Relaxed crystal structures

ScReB4 (Pbam), relaxed in r2SCAN:
{"group": "Pbam", "cell": {"a": 5.845, "b": 11.268, "c": 3.515}, "sites": [["Sc", "4g", 0.1285, 0.1486, 0], ["Re", "4g", 0.137, 0.4117, 0], ["B", "4h", 0.2946, 0.3143, 0.5], ["B", "4h", 0.3668, 0.4696, 0.5], ["B", "4h", 0.3841, 0.0497, 0.5], ["B", "4h", 0.4821, 0.1954, 0.5]]}

ScW2B4 (Immm), relaxed in PBEsol:
{"group": "Immm", "cell": {"a": 3.245, "b": 13.718, "c": 3.097}, "sites": [["Sc", "2c", 0.5, 0.5, 0], ["W", "4g", 0, 0.1875, 0], ["B", "4g", 0, 0.364, 0], ["B", "4h", 0, 0.4334, 0.5]]}

ScRe2B4 (Immm), relaxed in r2SCAN:
{"group": "Immm", "cell": {"a": 3.539, "b": 13.088, "c": 2.979}, "sites": [["Sc", "2c", 0.5, 0.5, 0], ["Re", "4g", 0, 0.1841, 0], ["B", "4g", 0, 0.354, 0], ["B", "4h", 0, 0.4274, 0.5]]}

ScW2B6 (R-3m), relaxed in r2SCAN:
{"group": "R-3m", "cell": {"a": 5.27, "c": 10.091}, "sites": [["Sc", "3a", 0, 0, 0], ["W", "6c", 0, 0, 0.319], ["B", "18g", 0.3283, 0, 0.5]]}

ScW2B6 (R-3m), relaxed in r2SCAN:
{"group": "R-3m", "cell": {"a": 3.028, "c": 31.638}, "sites": [["Sc", "3a", 0, 0, 0], ["W", "6c", 0, 0, 0.1069], ["B", "6c", 0, 0, 0.1767], ["B", "6c", 0, 0, 0.2771], ["B", "6c", 0, 0, 0.3895]]}

ScOs4B4 (I41/acd), relaxed in PBEsol:
{"group": "I4_1/acd", "origin": 2, "cell": {"a": 7.386, "c": 14.923}, "sites": [["Sc", "8b", 0, 0.25, 0.125], ["Os", "32g", 0.1149, 0.0974, 0.9367], ["B", "32g", 0.8308, 0.1126, 0.9562]]}

ScWMoB6 (R3m), relaxed in r2SCAN:
{"group": "R3m", "cell": {"a": 3.031, "c": 31.62}, "sites": [["Sc", "3a", 0, 0, 0], ["Mo", "3a", 0, 0, 0.1065], ["W", "3a", 0, 0, 0.8929], ["B", "3a", 0, 0, 0.1765], ["B", "3a", 0, 0, 0.8233], ["B", "3a", 0, 0, 0.277], ["B", "3a", 0, 0, 0.7229], ["B", "3a", 0, 0, 0.3895], ["B", "3a", 0, 0, 0.6103]]}

ScWMoB6 (P3m1), relaxed in r2SCAN:
{"group": "P3m1", "cell": {"a": 3.024, "c": 21.195}, "sites": [["Mo", "1a", 0, 0, 0], ["Sc", "1a", 0, 0, 0.16], ["Sc", "1a", 0, 0, 0.8401], ["Mo", "1a", 0, 0, 0.3199], ["W", "1a", 0, 0, 0.6796], ["W", "1b", "1/3", "2/3", 0.4998], ["B", "1b", "1/3", "2/3", 0.0776], ["B", "1c", "2/3", "1/3", 0.0775], ["B", "1b", "1/3", "2/3", 0.9224], ["B", "1c", "2/3", "1/3", 0.9225], ["B", "1b", "1/3", "2/3", 0.2452], ["B", "1c", "2/3", "1/3", 0.2446], ["B", "1b", "1/3", "2/3", 0.755], ["B", "1c", "2/3", "1/3", 0.7555], ["B", "1b", "1/3", "2/3", 0.3958], ["B", "1b", "1/3", "2/3", 0.6044], ["B", "1a", 0, 0, 0.4251], ["B", "1a", 0, 0, 0.5748]]}

ScWMoB6 (Pbam), relaxed in r2SCAN:
{"group": "Pbam", "cell": {"a": 8.849, "b": 11.078, "c": 3.463}, "sites": [["Sc", "4g", 0.8238, 0.088, 0], ["Mo", "4g", 0.4475, 0.1245, 0], ["W", "4g", 0.1462, 0.1831, 0], ["B", "4h", 0.0537, 0.0637, 0.5], ["B", "4h", 0.2586, 0.078, 0.5], ["B", "4h", 0.3011, 0.2392, 0.5], ["B", "4h", 0.131, 0.3222, 0.5], ["B", "4h", 0.4801, 0.2871, 0.5], ["B", "4h", 0.0974, 0.4741, 0.5]]}
